Relaxed structures: P42/mnm SnO2(100) on F-43m InSb(110)

2 cells of SnO2(100) on 1 of InSb(110), with [010] along [1-10]; the film is strained by +1.8% and −2.9% in the plane and +0.9% along its normal. The learned potential PET-MAD placed the film on the substrate, for up to three pairs of terminations. DFT then relaxed up to 6 Å on each side of the interface, with the rest of the substrate held and the rest of the film rigid, and the same atoms of each slab alone.

The strained slab of P42/mnm SnO2(100) alone (32 O and 16 Sn atoms), relaxed in r2SCAN+rVV10:
48
Lattice="4.6157 0 0 0 6.5275 0 0 0 32" pbc="T T F"
O 0.343 3.258 6.576
O 0.343 6.522 6.576
Sn 0.956 1.627 7.587
Sn 0.955 4.89 7.587
O 2.049 3.259 8.447
O 2.049 6.523 8.447
O 4.289 1.627 9.137
O 4.289 4.891 9.138
Sn 3.333 3.259 10.014
Sn 3.333 6.523 10.014
O 2.417 1.627 10.919
O 2.417 4.891 10.919
O 0.114 3.258 11.494
O 0.114 6.522 11.494
Sn 1.019 1.626 12.403
Sn 1.019 4.89 12.403
O 1.9 3.263 13.343
O 1.9 6.527 13.343
O 4.208 1.631 13.862
O 4.208 4.895 13.862
Sn 3.327 3.258 14.801
Sn 3.327 6.522 14.801
O 2.443 1.621 15.738
O 2.443 4.885 15.738
O 0.135 3.253 16.262
O 0.135 6.517 16.262
Sn 1.019 1.626 17.199
Sn 1.019 4.89 17.199
O 1.9 3.263 18.139
O 1.9 6.527 18.139
O 4.208 1.631 18.657
O 4.208 4.895 18.657
Sn 3.327 3.258 19.596
Sn 3.327 6.522 19.596
O 2.422 1.626 20.504
O 2.422 4.89 20.504
O 0.11 3.259 21.082
O 0.11 6.523 21.082
Sn 1.027 1.627 21.988
Sn 1.027 4.891 21.988
O 1.98 3.259 22.863
O 1.98 6.523 22.863
O 4.356 1.627 23.555
O 4.356 4.891 23.555
Sn 3.266 3.259 24.418
Sn 3.266 6.523 24.418
O 2.662 1.626 25.431
O 2.662 4.89 25.431
